Relaxed surfaces of SnMgF6 (R-3)

Miller indices refer to the conventional cell with roughly a = 5.1 Å, c = 13.8 Å. A slab's termination, or an adsorbate's site, needn't be the most stable one. Unless it was free, the lattice is the bulk crystal's, which may come from another functional.

A (01-12) slab (18 F, 3 Mg and 3 Sn atoms), relaxed in r2SCAN+rVV10:
24
Lattice="5.0401 0 0 0 5.4393 0 0 0 25.3862" pbc="T T F"
F 0.664 0.595 7.139
F 3.993 2.416 8.457
F 3.396 5.122 8.507
Sn 5.013 0.764 8.898
Mg 2.536 3.507 9.11
F 1.529 1.893 9.416
F 0.917 4.53 9.444
F 4.417 0.948 10.788
F 3.25 3.687 10.883
F 1.594 0.098 12.198
F 0.938 2.817 12.189
Mg 0 1.154 12.693
Sn 2.52 3.873 12.693
F 3.446 2.21 13.188
F 4.102 4.929 13.197
F 1.79 4.06 14.504
F 0.623 1.359 14.599
F 4.123 3.217 15.943
F 3.511 0.414 15.97
Mg 2.504 4.24 16.276
Sn 0.027 1.543 16.488
F 1.644 2.625 16.88
F 1.047 5.33 16.929
F 4.376 1.712 18.247

A (0001) slab (36 F, 6 Mg and 6 Sn atoms), relaxed in r2SCAN+rVV10:
48
Lattice="5.0401 0 0 0 8.7296 0 0 0 28.1063" pbc="T T F"
F 0.883 1.358 8.413
F 3.537 3.06 8.357
F 3.468 5.752 8.38
F 0.745 7.169 8.431
F 3.421 0.277 8.457
F 1.065 4.125 8.512
Sn 2.536 1.808 9.337
Sn 0.057 5.526 9.319
Mg 0.02 8.646 9.414
F 1.748 0.136 10.491
F 4.201 7.209 10.505
F 4.179 1.496 10.579
F 1.506 5.948 10.641
F 4.324 4.335 10.713
F 1.671 2.8 10.78
Mg 2.539 7.265 11.649
Mg 5.03 2.913 11.82
F 3.49 8.568 12.834
F 3.423 3.007 12.94
F 3.164 5.808 12.865
F 0.982 7.498 12.874
F 0.675 1.48 12.956
F 0.892 4.218 12.969
Sn 0 0 14.053
Sn 2.52 4.365 14.053
F 4.148 4.512 15.138
F 4.058 1.231 15.232
F 1.876 2.922 15.241
F 1.617 5.722 15.166
F 4.365 7.25 15.151
F 1.55 0.162 15.272
Mg 0.01 5.816 16.286
Mg 2.501 1.465 16.457
F 3.369 5.929 17.326
F 0.716 4.395 17.393
F 3.534 2.781 17.465
F 0.861 7.233 17.528
F 0.839 1.521 17.601
F 3.292 8.593 17.616
Mg 5.02 0.084 18.693
Sn 4.983 3.203 18.788
Sn 2.504 6.922 18.769
F 3.975 4.605 19.595
F 1.619 8.452 19.649
F 4.295 1.561 19.675
F 1.573 2.977 19.726
F 1.504 5.67 19.75
F 4.157 7.371 19.694

A (01-12) slab (30 F, 5 Mg and 5 Sn atoms), relaxed in r2SCAN+rVV10 with the first 14 atoms held:
40
Lattice="5.0401 0 0 0 5.4393 0 0 0 32.7616" pbc="T T F"
F 3.451 2.207 13.182
F 4.115 4.924 13.176
F 0.664 1.35 14.535
F 1.856 4.061 14.539
F 3.445 0.487 15.898
F 4.109 3.204 15.892
Sn 0 1.538 16.381
Mg 2.52 4.258 16.381
F 1.595 2.589 16.864
F 0.931 5.311 16.87
F 4.376 1.726 18.226
F 3.184 4.454 18.223
F 1.589 0.869 19.58
F 0.925 3.592 19.585
F 0.656 0.602 7.108
F 3.985 2.419 8.441
F 3.392 5.122 8.491
Sn 5.01 0.768 8.868
Mg 2.536 3.511 9.112
F 1.522 1.896 9.399
F 0.911 4.534 9.42
F 4.413 0.95 10.758
F 3.236 3.68 10.889
F 1.599 0.094 12.191
F 0.937 2.825 12.193
Mg 5.036 1.151 12.644
Sn 2.521 3.873 12.709
Mg 0.004 1.926 20.118
Sn 2.519 4.642 20.052
F 4.104 0.251 20.569
F 3.441 2.983 20.57
F 1.804 4.835 21.873
F 0.627 2.126 22.003
F 4.129 3.982 23.342
F 3.518 1.181 23.363
Mg 2.505 5.005 23.65
Sn 0.03 2.309 23.894
F 1.055 0.657 24.321
F 1.649 3.393 24.271
F 4.384 2.474 25.654
